Relaxed point defects in GeNaAc3Te3 (I4132)

Each is one defect in a periodic cell, named by the atoms that it adds and removes. Nearby atoms may have rearranged, and its site needn't be the most stable one. Unless it was free, the lattice is the bulk crystal's, which may come from another functional.

Ac in place of one Te atom (Ac25Ge8Na8Te23, charge +5), loosely relaxed in r2SCAN+rVV10:
64
Lattice="0 0 -13.2415 0 13.2415 0 13.2415 0 0" pbc="T T T"
Ac 4.863 1.628 -11.596
Ge 1.624 1.701 -11.567
Ac 8.319 4.961 -11.552
Te 1.666 8.214 -11.564
Te 11.525 11.586 -11.568
Te 8.247 1.629 -11.466
Ac 11.62 1.72 -11.537
Te 4.861 5.005 -11.516
Ge 11.578 4.97 -11.508
Na 4.935 8.314 -11.506
Te 8.183 8.292 -11.488
Te 4.961 11.541 -11.502
Na 8.245 11.579 -11.487
Ac 1.474 4.844 -11.424
Ac 11.527 8.214 -11.416
Ac 1.621 11.622 -11.44
Na 5.328 5.448 -8.682
Ac 1.56 1.439 -8.416
Ac 11.443 5.082 -8.325
Te 5.045 1.585 -8.239
Na 8.297 1.624 -8.196
Te 11.523 1.686 -8.173
Te 8.181 4.907 -8.152
Te 4.879 8.282 -8.183
Ge 11.543 8.269 -8.186
Ac 1.474 8.447 -8.228
Ac 11.595 11.521 -8.213
Ge 1.606 11.588 -8.198
Te 8.231 11.637 -8.224
Te 1.55 5.007 -8.132
Ac 8.318 8.319 -8.104
Ac 4.852 11.56 -8.112
Na 3.821 3.717 -6.991
Ac 11.394 8.37 -4.986
Ac 1.724 11.654 -5.013
Na 11.531 1.623 -4.931
Te 8.337 1.705 -4.913
Te 1.686 1.852 -4.938
Ac 1.497 5.113 -4.87
Ge 8.231 8.277 -4.856
Ac 5.064 8.466 -4.851
Ac 8.189 11.534 -4.882
Ge 4.916 11.6 -4.854
Te 11.553 4.935 -4.843
Ac 8.218 5.1 -4.792
Te 1.61 8.318 -4.775
Te 11.585 11.678 -4.843
Ac 5.074 1.447 -4.704
Te 4.833 5.064 -4.729
Te 11.639 1.694 -1.676
Ge 4.928 1.686 -1.57
Ac 8.213 1.692 -1.554
Ge 8.244 4.963 -1.554
Ac 8.25 8.247 -1.634
Te 11.649 8.257 -1.587
Te 1.578 11.572 -1.603
Ac 4.962 11.631 -1.63
Na 11.553 11.591 -1.578
Ac 1.753 1.512 -1.454
Ac 5.198 4.852 -1.472
Te 4.844 8.216 -1.515
Na 1.621 8.528 -1.49
Te 8.302 11.592 -1.523
Ac 11.296 4.98 -1.407

Ac in place of one Te atom (Ac25Ge8Na8Te23, charge +4, atomic moments summing to 0.2 μB), relaxed in r2SCAN+rVV10:
64
Lattice="0 0 -13.2415 0 13.2415 0 13.2415 0 0" pbc="T T T"
Ac 4.851 1.633 -11.61
Ge 1.616 1.7 -11.569
Ac 8.323 4.966 -11.581
Te 1.659 8.234 -11.567
Te 11.516 11.592 -11.571
Te 8.237 1.631 -11.468
Ac 11.612 1.73 -11.544
Ac 1.472 4.857 -11.49
Te 4.868 5.008 -11.505
Ge 11.561 4.973 -11.514
Na 4.932 8.319 -11.519
Te 8.179 8.301 -11.495
Te 4.955 11.545 -11.511
Ac 1.612 11.646 -11.467
Na 8.238 11.589 -11.503
Ac 11.524 8.213 -11.425
Na 5.324 5.441 -8.659
Ac 1.551 1.454 -8.431
Ac 11.461 5.087 -8.335
Te 5.041 1.607 -8.245
Na 8.285 1.632 -8.203
Te 11.512 1.686 -8.178
Te 8.19 4.921 -8.164
Te 4.887 8.294 -8.198
Ge 11.541 8.283 -8.197
Ac 1.478 8.44 -8.237
Ac 11.601 11.52 -8.22
Ge 1.606 11.595 -8.208
Te 8.229 11.644 -8.232
Te 1.538 5.024 -8.115
Ac 8.325 8.322 -8.108
Ac 4.845 11.575 -8.121
Na 3.768 3.717 -6.978
Te 1.688 1.825 -4.977
Ac 11.395 8.371 -4.994
Ac 1.724 11.657 -5.015
Na 11.528 1.628 -4.93
Te 8.333 1.702 -4.926
Te 11.545 4.942 -4.871
Ge 8.233 8.286 -4.871
Ac 5.066 8.47 -4.863
Ac 8.186 11.532 -4.887
Ge 4.918 11.607 -4.872
Te 11.582 11.679 -4.853
Te 4.86 5.064 -4.76
Ac 8.226 5.1 -4.774
Te 1.611 8.321 -4.798
Ac 5.071 1.456 -4.706
Ac 1.507 5.088 -4.696
Te 11.613 1.673 -1.674
Ge 4.935 1.685 -1.576
Ac 8.198 1.723 -1.561
Ge 8.243 4.973 -1.572
Ac 8.246 8.226 -1.643
Te 11.639 8.28 -1.596
Te 1.577 11.63 -1.618
Na 11.553 11.605 -1.582
Ac 4.942 11.657 -1.642
Ac 1.744 1.628 -1.474
Ac 5.146 4.861 -1.482
Te 4.853 8.242 -1.531
Na 1.618 8.511 -1.51
Te 8.292 11.597 -1.537
Ac 11.355 4.978 -1.422

Ac in place of one Ge atom (Ac25Ge7Na8Te24, charge +1, atomic moments summing to 0.8 μB), relaxed in r2SCAN+rVV10:
64
Lattice="0 0 -13.2415 0 13.2415 0 13.2415 0 0" pbc="T T T"
Ac 0.857 0.841 -12.502
Ac 4.618 1.59 -11.804
Ac 1.437 4.696 -11.653
Te 4.85 4.947 -11.568
Ac 8.201 5.064 -11.64
Te 1.744 7.955 -11.601
Na 5.05 8.19 -11.56
Te 8.282 8.379 -11.553
Te 5.193 11.49 -11.571
Na 8.364 11.613 -11.565
Te 11.816 11.717 -11.595
Te 7.881 1.655 -11.523
Ge 11.478 4.964 -11.531
Ac 11.005 1.886 -11.371
Ac 11.605 8.166 -11.443
Ac 1.973 11.093 -11.335
Ac 1.623 1.445 -8.481
Te 4.946 1.686 -8.377
Te 1.679 4.862 -8.308
Na 4.937 4.939 -8.306
Ac 11.572 5.051 -8.302
Te 4.996 8.222 -8.3
Ge 1.723 11.482 -8.256
Ac 11.768 11.45 -8.251
Te 8.359 11.654 -8.304
Te 11.519 1.629 -8.155
Na 8.197 1.68 -8.198
Te 8.218 4.935 -8.249
Ac 1.603 8.236 -8.187
Ge 11.623 8.258 -8.24
Ac 8.404 8.296 -8.136
Ac 4.959 11.58 -8.15
Te 1.651 1.731 -5.247
Ac 5.065 1.599 -4.98
Te 8.385 1.684 -4.995
Na 1.681 5.045 -5.046
Te 4.935 4.996 -5.032
Ac 11.52 8.287 -5.004
Ac 1.81 11.59 -5.046
Ge 5.008 11.619 -4.954
Na 11.607 1.671 -4.906
Te 11.652 4.928 -4.912
Te 1.687 8.262 -4.872
Ge 8.312 8.307 -4.93
Ac 5.104 8.404 -4.938
Ac 8.236 11.521 -4.935
Te 11.649 11.646 -4.899
Ac 8.292 5.098 -4.834
Ac 1.919 1.933 -2.122
Ge 4.994 1.738 -1.775
Te 1.644 5.167 -1.761
Ac 8.149 1.799 -1.66
Ac 5.061 4.958 -1.676
Ac 8.288 8.235 -1.718
Na 11.53 11.538 -1.701
Ac 4.953 11.777 -1.744
Ge 8.268 5.01 -1.612
Te 11.644 8.33 -1.59
Na 1.673 8.359 -1.649
Te 4.926 8.353 -1.582
Te 8.325 11.646 -1.58
Te 1.578 11.703 -1.608
Te 11.623 1.592 -1.52
Ac 11.466 4.954 -1.498

Ac in place of one Ge atom (Ac25Ge7Na8Te24, charge +3, atomic moments summing to 1.4 μB), loosely relaxed in r2SCAN+rVV10:
64
Lattice="0 0 -13.2415 0 13.2415 0 13.2415 0 0" pbc="T T T"
Ac 1.829 10.764 -11.93
Ac 5.14 1.8 -11.828
Ac 8.337 5.099 -11.764
Ac 11.409 1.899 -11.748
Na 8.325 11.633 -11.668
Te 11.968 11.788 -11.696
Te 8.275 1.677 -11.611
Ge 11.556 4.99 -11.618
Te 4.948 5.055 -11.552
Te 1.713 7.726 -11.618
Na 5.099 8.208 -11.601
Te 8.27 8.444 -11.648
Te 4.874 11.752 -11.596
Ac 11.581 8.166 -11.531
Ac 1.524 4.533 -11.421
Ac 1.646 0.591 -10.503
Te 11.7 1.663 -8.461
Te 4.579 1.76 -8.478
Ac 11.505 5.141 -8.416
Te 4.944 8.324 -8.374
Ac 11.691 11.501 -8.355
Te 8.277 11.727 -8.42
Na 8.246 1.732 -8.328
Te 8.183 4.973 -8.346
Na 4.944 5.07 -8.306
Ge 11.578 8.328 -8.348
Ac 1.549 8.421 -8.277
Ge 1.656 11.639 -8.335
Ac 8.345 8.349 -8.234
Ac 4.861 11.66 -8.193
Te 1.65 5.134 -8.106
Ac 1.488 2.025 -7.44
Te 8.279 1.711 -5.138
Ac 11.486 8.314 -5.102
Ac 1.759 11.585 -5.107
Te 11.627 4.92 -5.03
Te 4.874 4.981 -5.043
Te 1.653 8.268 -4.959
Ge 8.273 8.329 -5.026
Ac 5.061 8.404 -5.009
Ac 8.204 11.537 -5.044
Ge 4.97 11.65 -5.019
Te 11.606 11.68 -5.02
Ac 4.969 1.589 -4.852
Na 11.451 1.663 -4.901
Ac 8.249 5.123 -4.937
Na 1.632 5.109 -4.72
Te 1.595 1.675 -4.408
Te 11.6 1.618 -1.758
Ac 8.21 1.826 -1.793
Na 1.669 8.041 -1.793
Ac 8.295 8.239 -1.82
Te 1.66 11.41 -1.812
Na 11.609 11.61 -1.763
Ac 5.044 11.713 -1.83
Ge 4.99 1.675 -1.678
Ac 5.032 4.925 -1.686
Ge 8.273 5.009 -1.707
Te 11.667 8.348 -1.682
Te 8.368 11.649 -1.669
Ac 11.514 4.993 -1.625
Te 4.919 8.327 -1.617
Te 1.653 4.829 -1.522
Ac 1.784 1.484 -1.215

Ac in place of one Ge atom (Ac25Ge7Na8Te24, charge +5, atomic moments summing to 0.7 μB), loosely relaxed in r2SCAN+rVV10:
64
Lattice="0 0 -13.2415 0 13.2415 0 13.2415 0 0" pbc="T T T"
Ac 5.544 1.436 -11.893
Ac 1.449 5.54 -11.929
Ac 8.396 4.96 -11.781
Ge 11.684 4.938 -11.693
Te 1.657 8.58 -11.696
Te 11.536 11.653 -11.658
Te 8.577 1.553 -11.605
Ac 11.724 1.781 -11.645
Na 4.977 8.307 -11.606
Te 8.159 8.251 -11.647
Ac 11.458 8.315 -11.558
Te 4.897 11.548 -11.568
Na 8.3 11.45 -11.62
Te 4.806 4.718 -11.534
Ac 1.572 11.717 -11.394
Ac 2.503 2.547 -10.47
Te 1.663 4.883 -8.47
Ac 11.528 5.097 -8.463
Te 4.765 1.692 -8.367
Te 8.206 4.881 -8.395
Te 4.863 8.228 -8.37
Ge 11.55 8.277 -8.368
Te 8.167 11.628 -8.377
Na 8.298 1.637 -8.284
Te 11.511 1.679 -8.324
Ac 1.474 8.419 -8.279
Ac 11.535 11.491 -8.29
Ge 1.561 11.692 -8.261
Na 5.026 5.044 -8.233
Ac 8.278 8.253 -8.23
Ac 4.789 11.554 -8.144
Ac 1.357 1.423 -7.515
Te 8.285 1.611 -5.116
Te 4.896 4.878 -5.051
Te 11.649 4.869 -5.097
Ac 11.433 8.25 -5.112
Na 1.661 4.992 -4.972
Ac 8.263 5.027 -4.978
Te 1.614 8.175 -4.991
Ge 8.235 8.228 -5.028
Ac 5.028 8.292 -4.996
Ac 8.146 11.431 -5.001
Ge 4.889 11.548 -4.971
Te 11.56 11.62 -4.963
Na 11.448 1.63 -4.878
Ac 1.703 11.459 -4.859
Ac 4.988 1.485 -4.841
Te 1.596 1.656 -4.504
Ac 8.351 1.692 -1.82
Te 1.688 5.006 -1.825
Ac 8.262 8.145 -1.829
Na 1.631 8.351 -1.789
Ac 4.977 11.56 -1.767
Te 11.716 1.585 -1.674
Ac 5.108 4.82 -1.722
Ge 8.288 4.894 -1.702
Ac 11.507 4.948 -1.729
Te 11.625 8.283 -1.701
Na 11.563 11.553 -1.696
Ge 5.046 1.578 -1.645
Te 4.887 8.191 -1.609
Te 8.305 11.55 -1.634
Te 1.604 11.626 -1.523
Ac 1.898 1.701 -1.348

Ac in place of one Ge atom (Ac25Ge7Na8Te24, charge -1), loosely relaxed in r2SCAN+rVV10:
64
Lattice="0 0 -13.2415 0 13.2415 0 13.2415 0 0" pbc="T T T"
Ac 5.016 1.653 -11.674
Ac 8.383 4.984 -11.686
Te 1.727 8.283 -11.668
Ac 1.663 1.663 -11.582
Ac 11.553 1.74 -11.592
Ac 1.574 5.024 -11.591
Ge 11.568 4.988 -11.593
Na 5.012 8.28 -11.6
Te 8.233 8.318 -11.593
Te 5.029 11.521 -11.591
Na 8.27 11.54 -11.587
Te 11.505 11.552 -11.646
Te 8.283 1.584 -11.525
Te 5.006 5.038 -11.535
Ac 11.57 8.177 -11.499
Ac 1.651 11.55 -11.508
Ac 11.616 5.05 -8.392
Te 8.244 4.925 -8.279
Na 4.961 4.98 -8.271
Te 4.969 8.25 -8.328
Ge 11.589 8.278 -8.285
Ac 1.561 8.382 -8.267
Ac 11.693 11.509 -8.305
Ge 1.654 11.57 -8.259
Te 8.274 11.626 -8.319
Ac 1.654 1.574 -8.226
Te 5.04 1.719 -8.244
Na 8.277 1.656 -8.239
Te 11.519 1.66 -8.216
Te 1.714 5.005 -8.206
Ac 8.377 8.274 -8.189
Ac 4.854 11.62 -8.2
Ac 11.491 8.28 -5.073
Ac 1.744 11.568 -5.07
Te 1.578 1.726 -4.965
Te 8.313 1.655 -5.016
Na 11.534 1.658 -4.968
Te 11.625 4.927 -4.972
Na 1.651 5.011 -4.957
Te 4.922 4.968 -5.002
Ge 8.274 8.275 -4.97
Ac 5.057 8.374 -4.975
Ac 8.174 11.493 -4.968
Ge 4.961 11.588 -4.968
Ac 4.979 1.56 -4.866
Ac 8.274 5.059 -4.872
Te 1.654 8.23 -4.932
Te 11.581 11.631 -4.936
Ac 8.277 8.173 -1.756
Ac 1.736 1.65 -1.699
Te 11.548 1.599 -1.734
Ge 4.987 1.653 -1.678
Ac 8.172 1.747 -1.682
Te 1.656 5.03 -1.725
Ge 8.277 4.961 -1.657
Na 1.656 8.281 -1.713
Te 11.627 8.308 -1.666
Te 1.594 11.511 -1.694
Na 11.565 11.571 -1.659
Ac 4.934 11.693 -1.738
Ac 5.047 4.855 -1.633
Ac 11.506 4.94 -1.554
Te 4.924 8.274 -1.626
Te 8.306 11.581 -1.618

Ac in place of one Ge atom (Ac25Ge7Na8Te24, charge +2, atomic moments summing to 1.2 μB), loosely relaxed in r2SCAN+rVV10:
64
Lattice="0 0 -13.2415 0 13.2415 0 13.2415 0 0" pbc="T T T"
Ac 0.768 0.826 -12.389
Ac 4.662 1.644 -11.805
Ac 1.453 4.66 -11.644
Te 4.864 4.965 -11.564
Ac 8.215 5.06 -11.645
Te 1.734 7.895 -11.61
Na 5.049 8.194 -11.562
Te 8.27 8.378 -11.554
Te 5.122 11.533 -11.608
Na 8.327 11.596 -11.569
Te 11.759 11.637 -11.62
Te 7.894 1.648 -11.523
Ge 11.491 4.938 -11.522
Ac 11.586 8.134 -11.438
Ac 1.929 11.009 -11.386
Ac 11.013 1.875 -11.313
Ac 1.607 1.475 -8.435
Te 4.944 1.685 -8.382
Te 1.682 4.87 -8.309
Na 4.944 4.944 -8.303
Te 8.217 4.939 -8.252
Ac 11.569 5.041 -8.292
Te 4.992 8.226 -8.308
Ge 1.729 11.535 -8.326
Ac 11.756 11.455 -8.269
Te 8.355 11.657 -8.314
Na 8.188 1.681 -8.193
Ac 1.6 8.211 -8.189
Ge 11.637 8.262 -8.242
Ac 4.961 11.586 -8.196
Te 11.498 1.632 -8.105
Ac 8.403 8.297 -8.136
Te 1.658 1.739 -5.221
Ac 1.812 11.6 -5.065
Ac 5.074 1.602 -5.011
Te 8.396 1.688 -4.977
Te 4.94 4.995 -5.028
Na 1.682 5.05 -5.043
Ac 11.517 8.285 -5.002
Ac 8.247 11.517 -4.952
Ge 5.001 11.624 -4.98
Na 11.605 1.67 -4.891
Te 11.656 4.925 -4.902
Te 1.689 8.283 -4.886
Ge 8.317 8.313 -4.932
Ac 5.115 8.405 -4.95
Te 11.661 11.644 -4.907
Ac 8.298 5.109 -4.845
Ac 1.924 1.937 -2.096
Ge 4.994 1.721 -1.768
Ac 4.993 11.761 -1.785
Ac 8.164 1.808 -1.653
Ac 5.06 4.966 -1.671
Te 1.636 5.163 -1.747
Ac 8.29 8.242 -1.724
Na 1.67 8.348 -1.657
Na 11.547 11.537 -1.699
Ge 8.272 5.011 -1.62
Te 11.651 8.335 -1.587
Te 4.924 8.36 -1.589
Te 8.347 11.653 -1.586
Te 1.624 11.764 -1.582
Te 11.667 1.61 -1.478
Ac 11.465 4.975 -1.5

Ac in place of one Ge atom (Ac25Ge7Na8Te24, charge +4, atomic moments summing to 0.3 μB), loosely relaxed in r2SCAN+rVV10:
64
Lattice="0 0 -13.2415 0 13.2415 0 13.2415 0 0" pbc="T T T"
Ac 11.411 1.741 -11.756
Ac 8.366 4.999 -11.839
Ac 5.081 1.72 -11.709
Ge 11.679 4.875 -11.742
Ac 1.613 4.961 -11.713
Te 1.728 8.128 -11.745
Ac 11.572 8.194 -11.655
Na 5.047 8.283 -11.671
Te 8.262 8.319 -11.716
Ac 1.68 11.25 -11.676
Na 8.29 11.524 -11.684
Te 11.617 11.619 -11.723
Te 8.266 1.6 -11.55
Te 5.008 5.038 -11.595
Te 4.942 11.658 -11.599
Ac 1.509 1.215 -9.808
Ac 11.514 5.186 -8.6
Te 1.731 5.238 -8.469
Te 11.698 1.694 -8.389
Te 8.221 4.918 -8.411
Na 4.999 5.095 -8.362
Ge 11.578 8.317 -8.429
Te 4.929 8.354 -8.413
Ac 11.612 11.491 -8.377
Ge 1.59 11.73 -8.44
Te 8.227 11.7 -8.42
Na 8.298 1.697 -8.281
Ac 8.319 8.308 -8.309
Ac 1.54 8.495 -8.35
Te 4.333 1.852 -8.229
Ac 4.841 11.697 -8.196
Ac 1.126 2.691 -6.802
Te 11.911 4.693 -5.214
Ac 11.499 8.221 -5.198
Te 8.275 1.624 -5.1
Te 4.908 4.913 -5.1
Ge 8.311 8.213 -5.098
Ac 5.082 8.357 -5.063
Ac 8.186 11.449 -5.051
Ac 1.752 11.595 -5.09
Ac 8.301 5.02 -5.01
Te 1.664 8.332 -5.025
Ge 4.958 11.589 -5.015
Te 11.599 11.557 -5.04
Na 11.351 1.435 -4.776
Ac 4.963 1.513 -4.796
Na 1.837 5.428 -4.601
Te 1.68 1.477 -4.129
Ac 8.325 8.145 -1.892
Ac 8.221 1.706 -1.751
Ge 8.35 4.906 -1.786
Na 1.692 8.224 -1.764
Te 11.685 8.223 -1.797
Na 11.609 11.5 -1.766
Ac 5.015 11.608 -1.776
Te 11.637 1.521 -1.713
Te 1.718 4.853 -1.685
Ac 5.115 4.853 -1.718
Ac 11.558 4.879 -1.734
Te 4.959 8.235 -1.703
Te 1.646 11.463 -1.705
Te 8.354 11.551 -1.701
Ge 5.012 1.625 -1.565
Ac 1.866 1.51 -1.013

Ac in place of one Ge atom (Ac25Ge7Na8Te24, charge +6, atomic moments summing to 0.3 μB), loosely relaxed in r2SCAN+rVV10:
64
Lattice="0 0 -13.2415 0 13.2415 0 13.2415 0 0" pbc="T T T"
Ac 5.656 1.346 -11.866
Ac 1.372 5.655 -11.911
Ac 8.409 4.974 -11.786
Ge 11.658 4.987 -11.689
Te 1.651 8.652 -11.671
Te 11.575 11.714 -11.658
Te 8.653 1.572 -11.598
Ac 11.763 1.844 -11.638
Te 4.858 4.768 -11.578
Na 4.971 8.311 -11.61
Te 8.147 8.265 -11.643
Ac 11.437 8.379 -11.554
Te 4.93 11.501 -11.557
Na 8.335 11.451 -11.618
Ac 1.61 11.77 -11.402
Ac 2.743 2.738 -10.507
Te 1.664 4.864 -8.486
Te 4.755 1.668 -8.385
Te 8.189 4.874 -8.398
Ac 11.503 5.111 -8.449
Te 4.847 8.195 -8.369
Ge 11.542 8.281 -8.364
Te 8.157 11.636 -8.377
Na 8.312 1.634 -8.273
Te 11.499 1.688 -8.327
Ac 1.461 8.417 -8.264
Ac 11.515 11.496 -8.29
Ge 1.561 11.663 -8.263
Na 5.051 5.058 -8.187
Ac 8.265 8.256 -8.225
Ac 4.797 11.511 -8.131
Ac 1.335 1.373 -7.59
Te 8.264 1.605 -5.099
Te 4.874 4.85 -5.052
Te 11.637 4.87 -5.094
Ac 11.422 8.252 -5.101
Ac 8.253 5.023 -4.976
Te 1.605 8.146 -4.978
Ge 8.224 8.224 -5.024
Ac 5.022 8.27 -4.991
Ac 8.144 11.424 -4.997
Ge 4.883 11.545 -4.962
Te 11.556 11.622 -4.961
Na 11.449 1.631 -4.91
Na 1.634 4.97 -4.936
Ac 1.695 11.438 -4.871
Ac 4.976 1.462 -4.83
Te 1.571 1.647 -4.596
Ac 8.372 1.697 -1.808
Ac 8.253 8.145 -1.828
Na 1.629 8.337 -1.793
Ac 4.96 11.517 -1.754
Te 11.71 1.592 -1.676
Ac 5.11 4.799 -1.735
Te 1.686 4.93 -1.749
Ge 8.279 4.885 -1.704
Ac 11.49 4.963 -1.737
Te 11.623 8.286 -1.689
Na 11.553 11.553 -1.696
Ge 4.981 1.562 -1.581
Te 4.87 8.16 -1.606
Te 8.288 11.557 -1.623
Ac 1.843 1.612 -1.481
Te 1.59 11.576 -1.532

Ac in place of one Na atom (Ac25Ge8Na7Te24, charge +2), relaxed in r2SCAN+rVV10:
64
Lattice="0 0 -13.2415 0 13.2415 0 13.2415 0 0" pbc="T T T"
Ac 4.891 1.668 -11.666
Ac 8.356 4.965 -11.673
Te 8.297 1.606 -11.559
Ge 1.656 1.657 -11.586
Ac 1.576 4.894 -11.579
Te 4.967 5.013 -11.553
Ge 11.584 4.967 -11.595
Te 1.678 8.301 -11.642
Na 4.96 8.27 -11.588
Te 8.246 8.329 -11.613
Te 5.021 11.545 -11.608
Na 8.237 11.586 -11.552
Te 11.543 11.59 -11.625
Ac 11.696 1.798 -11.534
Ac 11.584 8.139 -11.45
Ac 1.708 11.699 -11.445
Ac 1.665 1.579 -8.353
Ac 11.583 5.041 -8.353
Te 5.009 1.694 -8.274
Na 8.265 1.667 -8.268
Te 8.233 4.923 -8.284
Na 4.959 4.967 -8.285
Te 4.958 8.239 -8.328
Ge 11.583 8.282 -8.279
Ac 1.568 8.36 -8.28
Ac 11.69 11.481 -8.278
Ge 1.647 11.587 -8.279
Te 8.292 11.63 -8.335
Te 11.542 1.638 -8.221
Te 1.689 4.971 -8.234
Ac 8.35 8.268 -8.205
Ac 4.89 11.588 -8.204
Ac 11.472 8.221 -5.111
Ac 1.791 11.585 -5.105
Te 8.327 1.633 -4.993
Na 11.603 1.693 -5.002
Te 11.626 4.908 -4.95
Na 1.661 4.96 -4.98
Te 4.917 4.961 -5.009
Ge 8.272 8.274 -4.97
Ac 5.037 8.353 -4.981
Ac 8.131 11.475 -5.024
Ge 4.963 11.586 -4.963
Ac 4.965 1.571 -4.885
Te 1.604 1.681 -4.945
Ac 8.262 5.04 -4.892
Te 1.631 8.247 -4.919
Te 11.582 11.626 -4.933
Ac 8.216 8.132 -1.771
Ac 4.963 11.692 -1.764
Te 11.586 1.621 -1.699
Ge 4.964 1.65 -1.658
Ac 8.137 1.793 -1.656
Ac 5.038 4.892 -1.659
Te 1.635 5.024 -1.701
Ge 8.28 4.967 -1.658
Na 1.691 8.235 -1.664
Te 11.624 8.314 -1.66
Te 1.617 11.547 -1.658
Ac 11.584 11.588 -1.657
Ac 11.478 4.966 -1.552
Te 4.905 8.295 -1.619
Te 8.309 11.586 -1.617
Ac 1.795 1.712 -1.546

Te in place of one Ge atom (Ac48Ge15Na16Te49, charge +2), relaxed in r2SCAN+rVV10:
128
Lattice="-13.2415 -13.2415 0 -13.2415 0 -13.2415 0 -13.2415 -13.2415" pbc="T T T"
Te -14.899 -14.864 -24.871
Te -24.829 -24.825 -24.829
Te -21.549 -21.512 -24.788
Te -18.254 -18.159 -24.83
Te -21.515 -24.786 -21.55
Te -21.524 -18.252 -21.565
Te -18.205 -14.853 -21.567
Te -18.252 -21.559 -21.528
Te -24.788 -21.546 -21.515
Na -21.514 -21.513 -21.516
Ge -14.893 -18.209 -21.522
Ac -14.814 -15.009 -21.511
Ge -11.585 -14.878 -21.535
Te -14.918 -11.584 -21.496
Ac -18.122 -18.207 -21.425
Ac -11.594 -11.71 -21.418
Te -18.159 -24.827 -18.255
Te -21.564 -21.522 -18.256
Ac -14.995 -18.21 -18.299
Ac -11.485 -14.926 -18.265
Te -18.155 -11.586 -18.26
Te -14.856 -21.563 -18.208
Te -24.827 -18.254 -18.161
Te -11.585 -18.257 -18.157
Ge -18.208 -18.205 -18.211
Ac -21.424 -18.121 -18.213
Ac -18.295 -14.994 -18.214
Ge -21.518 -14.891 -18.211
Te -14.891 -14.854 -18.17
Ge -8.28 -14.894 -18.206
Na -14.903 -11.585 -18.197
Te -11.629 -11.552 -18.158
Te -14.85 -8.317 -18.209
Na -11.585 -8.269 -18.204
Ac -18.212 -21.421 -18.123
Ac -8.256 -11.683 -18.104
Ac -18.213 -18.295 -14.999
Ac -21.508 -14.815 -15.013
Ac -8.27 -14.806 -14.982
Te -14.865 -24.866 -14.901
Ge -18.208 -21.516 -14.895
Te -11.587 -21.495 -14.92
Te -21.565 -18.204 -14.856
Te -14.857 -18.168 -14.891
Na -11.587 -18.194 -14.905
Te -8.318 -18.207 -14.851
Te -24.868 -14.896 -14.866
Te -18.168 -14.889 -14.857
Na -14.896 -14.895 -14.897
Te -11.623 -14.931 -14.889
Te -4.921 -14.89 -14.853
Ge -21.534 -11.587 -14.883
Te -14.888 -11.623 -14.935
Ge -8.274 -11.585 -14.903
Ac -18.261 -11.483 -14.929
Ac -5.069 -11.488 -14.917
Ac -8.193 -8.367 -14.905
Ge -18.204 -8.279 -14.899
Te -11.586 -8.237 -14.937
Na -11.59 -4.969 -14.904
Te -14.854 -4.92 -14.892
Ac -15.01 -21.508 -14.816
Ac -11.489 -11.584 -14.785
Ac -14.979 -8.269 -14.807
Ac -21.415 -11.594 -11.713
Ac -8.388 -11.586 -11.686
Ac -18.102 -8.256 -11.687
Ac -4.91 -8.245 -11.69
Ge -14.881 -21.532 -11.588
Ac -11.711 -21.415 -11.596
Te -18.259 -18.155 -11.588
Te -11.552 -18.156 -11.63
Na -8.269 -18.203 -11.586
Te -21.495 -14.919 -11.588
Na -18.195 -14.904 -11.588
Te -14.932 -14.887 -11.624
Te -8.237 -14.934 -11.588
Na -4.969 -14.903 -11.591
Te -18.156 -11.627 -11.554
Ge -11.587 -11.583 -11.589
Ac -14.783 -11.488 -11.587
Ac -1.755 -11.46 -11.579
Ac -11.682 -8.389 -11.589
Ge -14.899 -8.271 -11.589
Te -8.285 -8.239 -11.55
Te -11.544 -5.015 -11.622
Na -8.269 -4.977 -11.588
Ac -14.927 -18.261 -11.487
Ac -11.585 -14.782 -11.489
Te -5.014 -11.621 -11.546
Ac -14.915 -5.068 -11.491
Ac -11.577 -1.756 -11.463
Ac -11.587 -11.682 -8.391
Ac -14.902 -8.192 -8.37
Ac -1.663 -8.161 -8.36
Ge -14.896 -18.205 -8.283
Ac -11.684 -18.101 -8.259
Ac -14.804 -14.978 -8.27
Ge -11.585 -14.897 -8.272
Te -18.207 -14.849 -8.32
Na -18.203 -11.583 -8.27
Na -4.976 -11.585 -8.27
Te -8.241 -11.549 -8.287
Na -8.277 -8.276 -8.279
Te -5.003 -8.315 -8.287
Te -8.283 -5.004 -8.319
Ac -8.365 -14.903 -8.194
Te -14.935 -11.584 -8.24
Te -11.549 -8.285 -8.24
Ac -4.877 -4.959 -8.178
Ac -11.687 -4.91 -8.247
Ac -8.356 -1.663 -8.163
Ac -11.488 -14.915 -5.071
Ac -1.75 -4.96 -5.054
Na -14.903 -11.587 -4.971
Te -11.621 -11.542 -5.016
Na -11.588 -8.267 -4.978
Te -8.319 -8.281 -5.007
Ge -4.966 -4.964 -4.968
Ac -8.178 -4.876 -4.963
Ac -5.05 -1.748 -4.963
Te -14.891 -14.849 -4.92
Ac -8.246 -11.686 -4.912
Ac -4.962 -8.176 -4.879
Ac -11.461 -11.577 -1.757
Ac -4.964 -5.05 -1.752
Ac -8.163 -8.357 -1.666
Na -1.66 -1.658 -1.66
